Relaxed structures: Pna21 MgSiN2(010) on Cmc21 Si2N2O(110)

1 cell of MgSiN2(010) on 1 of Si2N2O(110), with [001] along [001]; the film is strained by −0.8% and −2.5% in the plane and +1.5% along its normal. The learned potential PET-MAD placed the film on the substrate, for up to three pairs of terminations. DFT then relaxed up to 6 Å on each side of the interface, with the rest of the substrate held and the rest of the film rigid, and the same atoms of each slab alone.

The interface (12 Mg, 40 N, 8 O and 28 Si atoms), relaxed in r2SCAN+rVV10:
88
Lattice="4.8488 0 0 0 5.2174 0 0 0 50.4" pbc="T T F"
N 0.728 2.259 6.801
Si 2.231 2.621 7.217
O 2.815 4.103 7.328
N 3.181 1.462 7.959
Si 0.028 1.683 8.201
Si 2.426 0.007 8.48
N 0.745 0.19 8.769
O 0.22 2.77 9.435
Si 4.846 4.314 9.886
N 3.168 4.71 9.945
N 0.747 4.506 11.425
Si 2.42 4.879 11.488
O 2.679 1.174 12.019
N 3.174 3.775 12.579
Si 4.848 4.005 12.895
Si 2.423 2.328 13.133
N 0.749 2.558 13.449
O 0.255 5.16 14.01
Si 4.848 1.455 14.545
N 3.174 1.84 14.61
N 0.749 1.605 16.087
Si 2.423 1.991 16.152
O 2.679 3.503 16.687
N 3.174 0.887 17.248
Si 4.848 1.118 17.564
Si 2.423 4.658 17.802
N 0.749 4.888 18.118
O 0.255 2.272 18.678
Si 4.843 3.784 19.208
N 3.164 4.137 19.266
N 0.732 3.98 20.764
Si 2.425 4.31 20.808
O 2.737 0.609 21.276
N 3.154 3.201 21.915
Si 4.838 3.392 22.198
Si 2.424 1.711 22.43
N 0.712 1.887 22.608
O 0.259 4.451 23.489
Si 4.837 0.877 23.831
N 3.148 1.157 23.887
N 0.696 1.369 25.276
Mg 0.064 3.402 25.404
Si 2.421 1.589 25.464
N 2.856 3.217 25.685
N 2.862 0.614 26.833
Mg 0.069 0.753 27.124
Si 2.423 4.144 27.055
N 0.703 4.037 27.261
N 3.127 3.569 28.53
Mg 2.511 1.615 28.682
Si 4.841 3.435 28.714
N 0.423 1.746 28.913
N 0.424 4.358 30.141
Si 4.846 0.827 30.343
Mg 2.503 4.226 30.363
N 3.132 0.953 30.538
N 0.708 1.443 31.787
Si 2.422 1.564 31.984
Mg 0.079 3.387 31.964
N 2.848 3.247 32.183
N 2.848 0.64 33.411
Mg 0.078 0.779 33.629
Si 2.422 4.173 33.609
N 0.707 4.051 33.805
N 3.131 3.561 35.056
Mg 2.504 1.617 35.234
Si 4.845 3.441 35.253
N 0.423 1.757 35.453
N 0.423 4.365 36.679
Si 4.846 0.832 36.88
Mg 2.505 4.226 36.899
N 3.132 0.953 37.078
N 0.708 1.443 38.327
Si 2.422 1.564 38.524
Mg 0.079 3.387 38.504
N 2.844 3.251 38.726
N 2.837 0.643 39.956
Mg 0.075 0.77 40.137
Si 2.42 4.17 40.155
N 0.702 4.04 40.337
N 3.127 3.557 41.606
Mg 2.472 1.626 41.81
Si 4.839 3.439 41.791
N 0.435 1.757 41.974
Si 4.643 0.687 43.136
N 0.46 4.356 43.188
Mg 2.472 4.257 43.478
N 3.112 0.953 43.634

The strained slab of Pna21 MgSiN2(010) alone (12 Mg, 24 N and 12 Si atoms), relaxed in r2SCAN+rVV10:
48
Lattice="4.8488 0 0 0 5.2174 0 0 0 32" pbc="T T F"
N 0.691 1.446 6.779
Mg 0.046 3.357 6.943
N 2.887 3.26 7.238
Si 2.221 1.711 7.283
N 2.86 0.642 8.453
Mg 0.05 0.771 8.602
Si 2.415 4.175 8.633
N 0.702 4.055 8.818
N 3.125 3.574 10.091
Mg 2.502 1.627 10.289
Si 4.843 3.442 10.27
N 0.415 1.749 10.466
N 0.424 4.36 11.704
Si 0.001 0.831 11.901
Mg 2.504 4.23 11.931
N 3.134 0.953 12.105
N 0.71 1.443 13.354
Mg 0.081 3.388 13.531
Si 2.424 1.564 13.551
N 2.85 3.248 13.75
N 2.85 0.64 14.978
Mg 0.08 0.78 15.196
Si 2.424 4.173 15.176
N 0.709 4.052 15.372
N 3.133 3.562 16.623
Mg 2.506 1.618 16.801
Si 4.847 3.442 16.819
N 0.425 1.758 17.02
N 0.425 4.366 18.246
Si 4.848 0.833 18.447
Mg 2.506 4.226 18.465
N 3.134 0.953 18.645
N 0.71 1.443 19.894
Si 2.424 1.564 20.091
Mg 0.081 3.388 20.071
N 2.846 3.252 20.292
N 2.84 0.644 21.523
Mg 0.077 0.771 21.704
Si 2.421 4.171 21.722
N 0.704 4.04 21.904
N 3.129 3.557 23.173
Mg 2.474 1.626 23.377
Si 4.841 3.44 23.358
N 0.437 1.758 23.541
Si 4.645 0.688 24.703
N 0.462 4.356 24.755
Mg 2.474 4.257 25.045
N 3.114 0.953 25.201

The interface (12 Mg, 40 N, 8 O and 28 Si atoms), relaxed in r2SCAN+rVV10:
88
Lattice="4.8488 0 0 0 5.2174 0 0 0 50.4" pbc="T T F"
N 0.728 2.259 6.853
Si 2.231 2.621 7.269
O 2.815 4.103 7.379
N 3.181 1.462 8.011
Si 0.028 1.683 8.253
Si 2.426 0.007 8.532
N 0.745 0.19 8.82
O 0.22 2.77 9.487
Si 4.846 4.314 9.938
N 3.168 4.71 9.996
N 0.747 4.506 11.477
Si 2.42 4.879 11.54
O 2.679 1.174 12.071
N 3.174 3.775 12.631
Si 4.848 4.005 12.947
Si 2.423 2.328 13.185
N 0.749 2.558 13.501
O 0.255 5.16 14.061
Si 4.848 1.455 14.597
N 3.174 1.84 14.662
N 0.749 1.605 16.139
Si 2.423 1.991 16.204
O 2.679 3.503 16.739
N 3.174 0.887 17.299
Si 4.848 1.118 17.616
Si 2.423 4.658 17.853
N 0.749 4.888 18.169
O 0.255 2.272 18.73
Si 4.846 3.783 19.259
N 3.175 4.175 19.331
N 0.755 3.923 20.796
Si 2.428 4.322 20.88
O 2.644 0.62 21.411
N 3.184 3.196 21.955
Si 0.002 3.414 22.246
Si 2.448 1.758 22.576
N 0.759 1.999 22.871
O 0.313 4.555 23.388
Si 4.847 0.879 23.926
N 3.198 1.231 24.009
Mg 0.126 3.792 25.393
N 2.867 4.017 25.353
Si 2.521 0.404 25.462
N 0.741 0.766 25.494
N 3.159 1.179 26.862
Mg 2.533 3.087 27.04
Si 0.006 1.289 27.057
N 0.471 2.933 27.263
N 0.48 0.325 28.423
Mg 2.55 0.467 28.684
Si 0.037 3.86 28.667
N 3.181 3.756 28.886
N 0.755 3.256 30.114
Mg 0.132 1.305 30.287
Si 2.47 3.133 30.317
N 2.893 1.444 30.515
N 2.893 4.051 31.741
Si 2.467 0.519 31.941
Mg 0.126 3.912 31.96
N 0.753 0.639 32.14
N 3.178 1.129 33.389
Si 0.044 1.25 33.586
Mg 2.549 3.073 33.566
N 0.469 2.934 33.784
N 0.469 0.326 35.013
Mg 2.548 0.465 35.231
Si 0.043 3.859 35.211
N 3.177 3.738 35.407
N 0.752 3.248 36.657
Mg 0.125 1.303 36.835
Si 2.466 3.128 36.854
N 2.893 1.444 37.055
N 2.893 4.051 38.281
Si 2.467 0.519 38.481
Mg 0.126 3.912 38.5
N 0.755 0.638 38.683
N 3.178 1.122 39.93
Si 0.041 1.248 40.131
Mg 2.555 3.064 40.062
N 0.47 2.939 40.315
N 0.457 0.334 41.563
Si 0.062 3.868 41.746
Mg 2.538 0.426 41.798
N 3.193 3.755 41.911
Si 2.379 2.859 43.075
N 0.762 3.245 43.185
Mg 0.082 1.303 43.438
N 2.891 1.393 43.577

The strained slab of Pna21 MgSiN2(010) alone (12 Mg, 24 N and 12 Si atoms), relaxed in r2SCAN+rVV10:
48
Lattice="4.8488 0 0 0 5.2174 0 0 0 32" pbc="T T F"
N 2.895 4.001 6.81
Mg 0.088 3.914 6.947
N 0.763 0.637 7.205
Si 2.379 0.254 7.309
N 3.196 1.15 8.476
Si 0.065 1.266 8.641
Mg 2.544 3.042 8.588
N 0.466 2.95 8.826
N 0.475 0.339 10.077
Mg 2.559 0.462 10.326
Si 0.045 3.864 10.258
N 3.179 3.736 10.46
N 0.756 3.254 11.711
Mg 0.131 1.312 11.898
Si 2.471 3.134 11.91
N 2.897 1.447 12.117
N 2.896 4.054 13.343
Si 2.471 0.522 13.543
Mg 0.129 3.915 13.562
N 0.757 0.642 13.741
N 3.182 1.132 14.99
Si 0.047 1.253 15.187
Mg 2.552 3.076 15.167
N 0.473 2.937 15.386
N 0.473 0.329 16.614
Mg 2.552 0.468 16.832
Si 0.047 3.862 16.812
N 3.181 3.741 17.008
N 0.756 3.251 18.259
Mg 0.129 1.306 18.437
Si 2.47 3.131 18.456
N 2.897 1.447 18.656
N 2.896 4.054 19.882
Si 2.471 0.522 20.083
Mg 0.129 3.915 20.102
N 0.759 0.641 20.285
N 3.181 1.125 21.531
Si 0.045 1.25 21.732
Mg 2.558 3.067 21.663
N 0.474 2.942 21.917
N 0.461 0.337 23.164
Si 0.066 3.871 23.348
Mg 2.541 0.429 23.399
N 3.197 3.758 23.512
Si 2.382 2.862 24.677
N 0.766 3.248 24.787
Mg 0.086 1.306 25.039
N 2.895 1.396 25.179
